Relaxed crystal structures

NaCuTe (I41md), relaxed in r2SCAN:
{"group": "I4_1md", "cell": {"a": 4.407, "c": 15.129}, "sites": [["Na", "4a", 0, 0, 0], ["Cu", "4a", 0, 0, 0.583], ["Te", "4a", 0, 0, 0.4154]]}

Na3CuSe2 (R-3c), relaxed in r2SCAN:
{"group": "R-3c", "cell": {"a": 7.838, "c": 16.841}, "sites": [["Na", "18e", 0.2834, 0, 0.25], ["Cu", "6b", 0, 0, 0], ["Se", "12c", 0, 0, 0.1328]]}

NaCuI2 (P3m1), relaxed in r2SCAN:
{"group": "P3m1", "cell": {"a": 4.405, "c": 7.318}, "sites": [["Na", "1a", 0, 0, 0], ["Cu", "1b", "1/3", "2/3", 0.5738], ["I", "1b", "1/3", "2/3", 0.2244], ["I", "1c", "2/3", "1/3", 0.6951]]}

NaCuSe (Pnma), relaxed in r2SCAN:
{"group": "Pnma", "cell": {"a": 9.872, "b": 5.159, "c": 5.851}, "sites": [["Cu", "4a", 0, 0, 0], ["Se", "4c", 0.1172, 0.25, 0.252], ["Na", "4c", 0.1388, 0.75, 0.4836]]}
